Relaxed structures: P63/mmc Ti(10-10) on P4/mcc NbTe4(100)

10 cells of Ti(10-10) on 3 of NbTe4(100), with [1-216] along [011]; the film is strained by +2.2% and −2.5% in the plane and −0.2% along its normal. The learned potential PET-MAD placed the film on the substrate, for up to three pairs of terminations. DFT then relaxed up to 6 Å on each side of the interface, with the rest of the substrate held and the rest of the film rigid, and the same atoms of each slab alone.

The interface (Nb12Te48Ti100), relaxed in r2SCAN+rVV10:
160
Lattice="6.5496 6.8945 0 -13.0993 6.8945 0 0 0 38.4" pbc="T T F"
Te -5.915 3.455 7.581
Te 0.634 3.455 7.581
Te -7.19 6.892 7.581
Te -0.64 6.892 7.581
Te 5.909 6.892 7.581
Te -5.915 10.349 7.581
Te -2.065 3.453 8.663
Te -11.037 6.894 8.664
Te -4.488 6.894 8.664
Te 2.062 6.894 8.664
Te -8.615 10.348 8.663
Te -2.065 10.348 8.663
Nb -0.001 1.731 9.792
Nb -6.551 5.178 9.794
Nb -0.001 5.178 9.794
Nb -6.55 8.625 9.792
Nb -0.001 8.625 9.792
Nb -6.551 12.073 9.794
Te -4.401 3.452 10.656
Te 2.148 3.452 10.656
Te -8.698 6.898 10.66
Te -2.148 6.898 10.66
Te 4.402 6.898 10.66
Te -4.401 10.346 10.656
Te -1.033 3.447 11.9
Te -12.069 6.897 11.9
Te -5.519 6.897 11.9
Te 1.03 6.897 11.9
Te -7.583 10.341 11.9
Te -1.033 10.341 11.9
Te 1.048 3.403 13.933
Te -7.532 6.939 14.011
Te -5.513 10.266 13.985
Te -1.032 6.674 14.069
Te -5.679 3.418 14.167
Te 5.558 6.821 14.266
Te -8.632 10.35 15.223
Te -4.398 6.849 15.296
Te 2.382 6.768 15.28
Te -11.262 6.874 15.277
Te -2.171 3.514 15.364
Te -1.76 10.311 15.39
Nb -0.117 1.893 16.035
Nb 0.126 5.031 16.083
Nb 0.123 8.168 16.072
Nb -6.508 8.609 16.18
Nb -6.499 11.773 16.165
Nb -6.558 5.481 16.306
Te -8.705 7.139 17.155
Te -4.399 10.235 17.192
Te 1.928 3.078 17.488
Te -4.905 3.305 17.533
Te -2.065 7.691 17.737
Te 1.254 6.506 18.188
Te 4.601 7.881 18.275
Te -5.311 7.166 18.515
Te -7.833 10.256 18.499
Te -1.15 4.538 18.669
Te -11.779 6.229 18.826
Te -8.012 4.402 18.9
Ti -0.103 8.618 19.447
Ti 0.209 2.231 19.573
Ti -9.953 8.213 19.632
Ti -3.091 3.167 19.772
Ti -3.127 9.312 19.784
Ti -5.374 4.789 19.906
Ti 5.212 5.705 19.954
Ti -2.76 6.343 20.077
Ti -7.531 6.971 20.154
Ti -5.579 10.494 20.161
Ti 2.614 4.189 20.287
Ti 2.646 6.988 20.294
Ti -9.86 5.352 20.941
Ti 0.068 5.737 20.882
Ti -1.72 1.222 21.226
Ti -4.974 7.844 21.166
Ti -8.141 9.697 21.164
Ti -12.347 6.885 21.345
Ti 1.61 9.371 21.337
Ti -0.903 10.57 21.421
Ti 1.891 2.196 22.135
Ti -1.694 8.189 22.073
Ti -3.498 4.704 22.328
Ti -0.787 3.291 22.399
Ti -6.166 5.814 22.504
Ti 3.805 5.849 22.521
Ti -8.894 7.424 22.47
Ti -4.064 10.132 22.519
Ti -6.713 11.569 22.678
Ti 1.013 7.376 22.799
Ti -6.464 8.74 23.319
Ti -3.146 1.892 23.429
Ti 1.396 4.679 23.409
Ti -1.204 5.905 23.456
Ti -3.924 7.366 23.535
Ti -0.533 0.544 23.622
Ti -8.466 4.788 23.597
Ti -11.066 6.056 23.565
Ti -9.015 10.114 23.587
Ti -5.755 3.295 23.657
Ti 0.443 2.567 25.193
Ti -2.176 3.946 25.193
Ti -4.796 5.325 25.193
Ti 5.028 5.325 25.193
Ti -7.416 6.704 25.193
Ti 2.408 6.704 25.193
Ti -10.036 8.083 25.193
Ti -0.212 8.083 25.193
Ti -2.831 9.462 25.193
Ti -5.451 10.841 25.193
Ti -1.851 1.189 26.008
Ti -4.471 2.568 26.008
Ti -7.091 3.947 26.008
Ti 2.734 3.947 26.008
Ti -9.71 5.326 26.008
Ti 0.114 5.326 26.008
Ti -12.33 6.704 26.008
Ti -2.506 6.704 26.008
Ti -5.126 8.083 26.008
Ti -7.745 9.462 26.008
Ti 1.753 1.882 27.717
Ti -0.867 3.261 27.717
Ti -3.487 4.64 27.717
Ti -6.107 6.019 27.717
Ti 3.718 6.019 27.717
Ti -8.727 7.397 27.717
Ti 1.098 7.397 27.717
Ti -1.522 8.776 27.717
Ti -4.142 10.155 27.717
Ti -6.762 11.534 27.717
Ti -0.541 0.504 28.509
Ti -3.161 1.883 28.509
Ti -5.781 3.262 28.509
Ti -8.401 4.641 28.509
Ti 1.424 4.641 28.509
Ti -11.021 6.019 28.509
Ti -1.196 6.019 28.509
Ti -3.816 7.398 28.509
Ti -6.436 8.777 28.509
Ti -9.056 10.156 28.509
Ti 0.439 2.575 30.122
Ti -2.181 3.954 30.122
Ti -4.801 5.333 30.122
Ti 5.024 5.333 30.122
Ti -7.42 6.712 30.122
Ti 2.404 6.712 30.122
Ti -10.04 8.091 30.122
Ti -0.216 8.091 30.122
Ti -2.836 9.47 30.122
Ti -5.456 10.849 30.122
Ti -1.855 1.195 30.909
Ti -4.475 2.574 30.909
Ti -7.095 3.953 30.909
Ti 2.729 3.953 30.909
Ti -9.715 5.332 30.909
Ti 0.11 5.332 30.909
Ti -12.335 6.711 30.909
Ti -2.51 6.711 30.909
Ti -5.13 8.09 30.909
Ti -7.75 9.469 30.909

The strained slab of P63/mmc Ti(10-10) alone (Ti100), relaxed in r2SCAN+rVV10:
100
Lattice="6.5496 6.8945 0 -13.0993 6.8945 0 0 0 24" pbc="T T F"
Ti 0.46 2.419 6.616
Ti -2.158 3.796 6.616
Ti -4.778 5.174 6.616
Ti 2.431 6.547 6.616
Ti -7.4 6.556 6.615
Ti -10.016 7.931 6.616
Ti -0.194 7.934 6.615
Ti -2.817 9.316 6.616
Ti -5.427 10.682 6.615
Ti -8.06 12.079 6.615
Ti -1.834 1.04 7.411
Ti -4.454 2.418 7.413
Ti -7.073 3.798 7.414
Ti 2.751 3.796 7.412
Ti -9.693 5.176 7.411
Ti 0.131 5.176 7.414
Ti -12.313 6.554 7.415
Ti -2.489 6.555 7.413
Ti -5.109 7.932 7.413
Ti -7.728 9.315 7.414
Ti -0.845 3.104 9.062
Ti -3.465 4.483 9.062
Ti -6.084 5.862 9.062
Ti 3.74 5.862 9.063
Ti -8.704 7.241 9.062
Ti 1.121 7.24 9.062
Ti -11.324 8.619 9.062
Ti -1.5 8.619 9.062
Ti -4.119 9.998 9.062
Ti -6.74 11.378 9.062
Ti -0.52 0.347 9.877
Ti -3.14 1.727 9.877
Ti -5.76 3.105 9.877
Ti -8.38 4.484 9.877
Ti 1.445 4.484 9.877
Ti -11 5.863 9.877
Ti -1.175 5.863 9.877
Ti -3.795 7.242 9.877
Ti -6.415 8.621 9.877
Ti -9.035 9.999 9.877
Ti 0.466 2.413 11.591
Ti -2.154 3.792 11.591
Ti -4.774 5.171 11.591
Ti -7.394 6.55 11.591
Ti 2.431 6.55 11.591
Ti -10.014 7.929 11.591
Ti -0.189 7.929 11.591
Ti -2.809 9.308 11.591
Ti -5.429 10.687 11.591
Ti -8.049 12.066 11.591
Ti -1.828 1.035 12.406
Ti -4.448 2.414 12.406
Ti -7.068 3.793 12.406
Ti 2.756 3.793 12.406
Ti -9.688 5.172 12.406
Ti 0.137 5.172 12.406
Ti -12.308 6.551 12.406
Ti -2.483 6.551 12.406
Ti -5.103 7.929 12.406
Ti -7.723 9.308 12.406
Ti -0.845 3.107 14.115
Ti -3.464 4.486 14.115
Ti -6.084 5.865 14.115
Ti 3.74 5.865 14.115
Ti -8.704 7.243 14.115
Ti 1.12 7.244 14.115
Ti -11.324 8.622 14.115
Ti -1.499 8.622 14.115
Ti -4.119 10.001 14.115
Ti -6.739 11.38 14.115
Ti -0.519 0.35 14.907
Ti -3.138 1.729 14.907
Ti -5.758 3.108 14.907
Ti -8.378 4.487 14.907
Ti 1.446 4.487 14.907
Ti -10.998 5.865 14.907
Ti -1.174 5.865 14.907
Ti -3.793 7.244 14.907
Ti -6.413 8.623 14.907
Ti -9.033 10.002 14.907
Ti 0.462 2.421 16.52
Ti -2.158 3.8 16.52
Ti -4.778 5.179 16.52
Ti -7.398 6.558 16.52
Ti 2.426 6.558 16.52
Ti -10.018 7.937 16.52
Ti -0.193 7.937 16.52
Ti -2.813 9.316 16.52
Ti -5.433 10.695 16.52
Ti -8.053 12.074 16.52
Ti -1.833 1.041 17.307
Ti -4.453 2.42 17.307
Ti -7.073 3.799 17.307
Ti 2.752 3.799 17.307
Ti -9.692 5.178 17.307
Ti 0.132 5.178 17.307
Ti -12.312 6.557 17.307
Ti -2.488 6.557 17.307
Ti -5.108 7.936 17.307
Ti -7.728 9.315 17.307
